Relaxed structures: Ru(0001) on La2SiO5(−101) (X1 oxyorthosilicate structure)

The metal film is strained to fit the substrate, and the learned potential PET-MAD placed it. DFT then relaxed the substrate's upper half and the film's two nearest planes, with the rest of the film rigid.

The substrate's slab alone (16 La, 40 O and 8 Si atoms), relaxed in r2SCAN+rVV10:
64
Lattice="0 7.4629 0 -9.7047 0 0 0 0 30.9929" pbc="T T F"
O -1.15 0.617 5.5
O -4.599 3.894 5.761
O -7.136 2.738 5.928
O -2.465 5.598 6.047
O -7.154 6.543 6.165
La -8.573 0.905 6.425
La -2.511 2.685 6.361
Si -1.699 6.926 6.542
Si -5.698 3.066 6.633
La -4.842 6.151 6.825
La -8.412 4.7 6.858
O -0.263 2.878 7.126
O -4.922 1.775 7.206
O -0.341 6.518 7.402
O -2.771 0.322 7.454
O -6.142 4.211 7.765
O -2.663 3.203 8.635
O -8.469 0.986 8.927
O -6.057 7.144 8.937
O -3.936 5.603 9.116
O -8.627 4.664 9.195
La -3.975 1.091 9.443
La -0.358 2.798 9.576
Si -3.194 4.317 9.734
Si -7.126 0.577 9.789
La -0.274 6.537 9.946
La -6.351 4.889 10.086
O -1.666 0.945 10.34
O -6.379 1.868 10.385
O -4.241 3.455 10.637
O -1.83 4.703 10.556
O -7.688 6.955 10.896
O -4.089 0.476 11.825
O -7.572 3.997 12.092
O -0.278 2.757 12.171
O -5.435 5.586 12.337
O -0.44 6.51 12.378
La -5.459 2.565 12.633
La -1.827 0.919 12.777
Si -4.678 6.872 12.933
Si -8.62 3.138 12.997
La -1.748 4.66 13.149
La -7.837 6.366 13.277
O -3.185 2.792 13.524
O -7.882 1.849 13.611
O -5.749 0.316 13.773
O -3.345 6.458 13.808
O -9.149 4.252 14.097
O -5.667 3.244 14.95
O -1.767 0.939 15.321
O -9.047 7.122 15.27
O -6.887 5.681 15.511
O -1.838 4.575 15.602
La -6.971 1.304 15.895
La -3.399 2.756 15.861
Si -6.112 4.388 16.082
Si -0.411 0.525 16.181
La -3.242 6.553 16.301
La -9.305 4.769 16.373
O -4.661 0.915 16.554
O -9.342 1.847 16.677
O -4.676 4.715 16.789
O -7.208 3.557 16.953
O -0.965 6.842 17.226

The strained film alone (44 Ru atoms), relaxed in r2SCAN+rVV10:
44
Lattice="0 7.4629 0 -9.7047 0 0 0 0 30.9929" pbc="T T F"
Ru -1.426 0.439 19.363
Ru -4.073 1.117 19.363
Ru -6.719 1.796 19.363
Ru -9.366 2.474 19.363
Ru -2.308 3.153 19.363
Ru -4.955 3.831 19.363
Ru -7.602 4.509 19.363
Ru -0.544 5.188 19.363
Ru -3.19 5.866 19.363
Ru -5.837 6.545 19.363
Ru -8.484 7.223 19.363
Ru -6.978 0.214 21.378
Ru -9.625 0.892 21.378
Ru -2.567 1.571 21.378
Ru -5.214 2.249 21.378
Ru -7.86 2.928 21.378
Ru -0.803 3.606 21.378
Ru -3.449 4.285 21.378
Ru -6.096 4.963 21.378
Ru -8.743 5.641 21.378
Ru -1.685 6.32 21.378
Ru -4.332 6.998 21.378
Ru -1.428 0.439 23.474
Ru -4.075 1.117 23.474
Ru -6.722 1.796 23.474
Ru -9.369 2.474 23.474
Ru -2.311 3.152 23.474
Ru -4.957 3.831 23.474
Ru -7.604 4.509 23.474
Ru -0.546 5.188 23.474
Ru -3.193 5.866 23.474
Ru -5.84 6.545 23.474
Ru -8.486 7.223 23.474
Ru -7.016 0.212 25.602
Ru -9.663 0.891 25.602
Ru -2.605 1.569 25.602
Ru -5.252 2.248 25.602
Ru -7.898 2.926 25.602
Ru -0.84 3.605 25.602
Ru -3.487 4.283 25.602
Ru -6.134 4.962 25.602
Ru -8.78 5.64 25.602
Ru -1.723 6.319 25.602
Ru -4.369 6.997 25.602
